Relaxed surfaces of LuBO3 (C2/c)

Miller indices refer to the conventional cell with roughly a = 12.0 Å, b = 6.9 Å, c = 9.3 Å, beta = 115.6°. A slab's termination, or an adsorbate's site, needn't be the most stable one. Unless it was free, the lattice is the bulk crystal's, which may come from another functional.

A (33-1) slab (36 B, 36 Lu and 108 O atoms), relaxed in r2SCAN with the first 60 atoms held:
180
Lattice="6.9225 0 0 0.1519 24.7483 0 0 0 26.552" pbc="T T F"
O 4.967 18.553 11.64
O 5.715 22.633 11.676
O 3.207 7.151 11.846
O 0.39 0.823 11.911
O 0.422 3.282 11.901
O 3.059 4.74 12
Lu 5.251 4.122 12.059
B 0.849 18.717 12.054
B 2.942 22.676 12.079
Lu 5.086 8.231 12.17
O 2.719 15.863 12.238
O 0.954 8.864 12.304
B 0.418 10.136 12.275
O 5.977 10.257 12.255
O 1.169 11.274 12.263
Lu 5.298 12.363 12.271
O 2.505 13.452 12.279
O 4.619 14.47 12.287
B 3.255 14.591 12.267
Lu 5.374 24.737 12.271
Lu 5.51 16.495 12.372
B 0.732 2.051 12.463
B 2.825 6.01 12.488
O 0.615 19.987 12.542
Lu 5.345 20.604 12.483
O 3.251 21.444 12.641
O 3.283 23.903 12.631
O 0.466 17.575 12.696
O 4.881 2.093 12.866
O 5.629 6.174 12.903
O 1.425 2.047 13.649
O 2.173 6.127 13.686
O 3.922 9.066 13.921
O 3.954 11.524 13.911
O 6.739 15.393 13.856
O 6.591 12.982 14.01
B 4.229 2.21 14.064
B 6.322 6.17 14.089
Lu 1.861 12.364 14.069
Lu 1.696 16.474 14.18
O 6.251 24.105 14.248
Lu 1.831 8.231 14.281
O 4.486 17.106 14.314
B 3.95 18.378 14.285
O 2.587 18.499 14.265
O 4.701 19.517 14.273
Lu 1.907 20.606 14.281
O 6.037 21.694 14.289
O 1.228 22.712 14.297
B 6.787 22.833 14.277
Lu 2.119 24.738 14.382
Lu 1.802 4.098 14.493
B 4.264 10.293 14.473
B 6.357 14.252 14.498
O 3.995 3.48 14.552
O 6.663 7.397 14.641
O 3.846 1.069 14.706
O 6.631 4.938 14.651
O 1.49 10.336 14.876
O 2.238 14.416 14.912
O 5.026 22.687 7.636
O 5.536 2.098 7.709
O 4.92 6.229 7.726
O 5.55 18.525 7.678
B 6.928 18.529 8.036
B 3.682 22.76 8.084
B 6.848 2.115 8.234
O 0.568 19.756 8.167
B 3.609 6.184 8.255
O 0.219 9.133 8.268
O 3.256 15.586 8.287
O 3.078 21.553 8.25
O 0.468 0.884 8.436
O 3.245 13.139 8.435
O 0.509 17.31 8.385
Lu 5.249 20.595 8.378
Lu 5.465 24.715 8.427
Lu 5.233 4.159 8.503
O 4.463 10.363 8.527
O 0.301 11.57 8.531
Lu 5.226 16.496 8.533
O 3.249 23.999 8.47
O 0.417 3.328 8.639
O 3.122 4.933 8.551
O 3.075 7.385 8.592
Lu 5.212 8.294 8.584
O 5.996 14.458 8.566
B 0.748 10.291 8.73
Lu 5.261 12.409 8.731
B 2.759 14.375 8.676
O 1.707 14.438 9.609
O 1.788 10.221 9.668
B 4.059 10.364 9.845
Lu 1.815 20.627 9.815
O 6.733 23.593 9.78
B 6.443 14.499 9.883
O 3.886 17.435 9.921
Lu 1.839 16.589 9.995
O 3.941 19.837 9.962
O 6.524 21.221 10.026
Lu 1.739 24.644 10.048
O 4.387 3.13 10.222
Lu 1.909 4.007 10.182
O 4.566 0.735 10.305
B 3.823 1.888 10.313
O 5.825 5.216 10.267
Lu 1.935 8.13 10.308
O 2.47 1.846 10.37
O 1.105 6.052 10.384
B 6.693 6.257 10.354
O 6.236 7.558 10.351
Lu 1.779 12.35 10.354
O 4.034 9.14 10.466
O 4.068 11.587 10.522
O 6.445 15.771 10.455
B 4.227 18.616 10.521
B 6.35 22.497 10.495
O 6.45 13.271 10.56
O 1.487 18.637 10.83
O 2.206 22.633 10.902
O 5 10.336 15.65
O 5.718 14.332 15.722
B 2.979 14.353 16.031
O 0.755 19.698 15.992
O 3.137 21.382 16.03
B 0.856 10.472 16.057
O 0.76 17.198 16.097
O 3.171 23.829 16.086
Lu 5.118 0.091 16.244
O 0.818 0.663 16.201
B 0.36 1.964 16.198
O 5.949 2.169 16.168
B 3.23 6.332 16.239
O 4.584 6.375 16.182
O 2.488 7.486 16.247
Lu 5.427 20.619 16.198
O 1.228 3.005 16.285
O 2.666 5.091 16.33
Lu 5.144 4.214 16.37
Lu 5.467 8.325 16.504
O 0.681 11.747 16.526
O 3.265 13.132 16.59
O 3.32 15.534 16.631
Lu 5.366 16.38 16.557
Lu 5.391 12.341 16.737
B 0.762 18.47 16.669
B 3.146 22.605 16.707
O 0.473 9.375 16.772
O 5.498 18.531 16.943
O 5.417 22.748 16.884
Lu 1.945 20.56 17.821
B 6.457 22.678 17.822
O 6.637 4.893 17.913
B 4.446 18.594 17.876
O 3.978 0.836 17.96
O 3.932 3.287 18.001
Lu 1.821 4.062 18.049
Lu 1.98 16.473 18.019
O 1.21 18.511 17.986
O 6.904 21.398 18.021
O 2.742 22.606 18.025
Lu 1.993 24.675 17.968
O 6.586 7.337 18.116
Lu 1.74 8.254 18.125
O 3.956 8.97 18.082
O 3.961 19.83 18.117
Lu 1.957 12.374 18.174
O 6.697 15.659 18.167
B 3.445 2.037 18.297
B 0.205 6.106 18.318
O 4.127 11.416 18.302
O 3.95 17.383 18.265
O 6.987 23.836 18.284
O 6.637 13.213 18.385
B 3.524 10.208 18.468
B 0.277 14.44 18.516
O 2.134 1.992 18.826
O 1.517 6.123 18.843
O 2.179 10.282 18.916
O 1.656 14.444 18.874

A (010) slab (18 B, 18 Lu and 54 O atoms), relaxed in r2SCAN:
90
Lattice="9.1361 0 0 -3.9981 10.7949 0 0 0 25.0333" pbc="T T F"
O 6.471 1.801 7.736
O 3.235 8.994 7.736
O -0.313 1.115 7.933
O 0.883 9.68 7.933
B 7.774 2.043 7.954
B 1.933 8.752 7.954
O 1.379 4.749 8.241
B 0.285 5.397 8.196
O -0.809 6.046 8.241
O 4.853 5.397 8.27
O -0.925 3.291 8.4
O 1.495 7.504 8.4
Lu 5.071 0.815 8.937
Lu 4.635 9.98 8.937
O 3.341 2.287 9.027
Lu 1.108 2.493 9.043
Lu -0.538 8.301 9.043
O -2.771 8.508 9.027
Lu 6.547 4.627 9.098
Lu 3.159 6.167 9.098
B 3.953 3.226 9.843
B 5.753 7.569 9.843
O 6.852 0 9.943
O 1.165 0.489 10.032
O -0.595 10.306 10.032
O 5.269 2.977 10.237
O 4.438 7.818 10.237
O 3.241 4.294 10.307
O 6.465 6.501 10.307
B 2.284 0 10.669
O -1.422 4.325 11.035
O 1.992 6.469 11.035
O 0.736 3.228 11.056
O -0.166 7.567 11.056
B 6.852 0 11.308
B -0.596 3.317 11.428
B 1.166 7.478 11.428
O 2.284 0 12.043
O 5.764 0.545 11.954
O 3.942 10.25 11.954
O 8.024 2.317 12.207
Lu 2.206 4.609 12.187
Lu -1.636 6.186 12.187
O 1.682 8.477 12.207
Lu 5.853 2.699 12.517
Lu 3.854 8.096 12.517
Lu 0.363 0.788 12.846
O 3.681 3.08 12.827
O 6.025 7.715 12.827
Lu 0.207 10.007 12.846
O 0.285 5.397 12.99
O 5.941 4.853 13.079
O 3.765 5.942 13.079
B 3.165 2.081 13.606
B -2.595 8.714 13.606
B 4.853 5.397 13.725
O 3.991 1.072 13.998
O 1.833 2.169 13.978
O -1.263 8.626 13.978
O -3.421 9.723 13.998
B 0.285 5.397 14.365
O 8.464 1.103 14.726
O 1.242 9.692 14.726
O 6.437 2.42 14.796
O 3.269 8.374 14.796
O 1.404 4.909 15.001
O -0.834 5.886 15.001
O 4.853 5.397 15.09
B 7.752 2.172 15.19
B 1.954 8.623 15.19
Lu 5.158 0.77 15.935
Lu 4.548 10.025 15.935
Lu 1.461 2.904 15.99
O -0.772 3.11 16.007
O 1.342 7.685 16.007
Lu -0.891 7.891 15.99
Lu 6.634 4.583 16.096
Lu 3.072 6.212 16.096
O 3.494 2.107 16.633
O -2.924 8.688 16.633
B 2.284 0 16.837
O 6.852 0 16.763
O 1.19 0.649 16.792
O -0.62 10.146 16.792
B 3.932 3.355 17.079
O 2.882 4.282 17.101
O -2.312 6.513 17.101
B 5.775 7.44 17.079
O 5.234 3.597 17.297
O 4.472 7.198 17.297
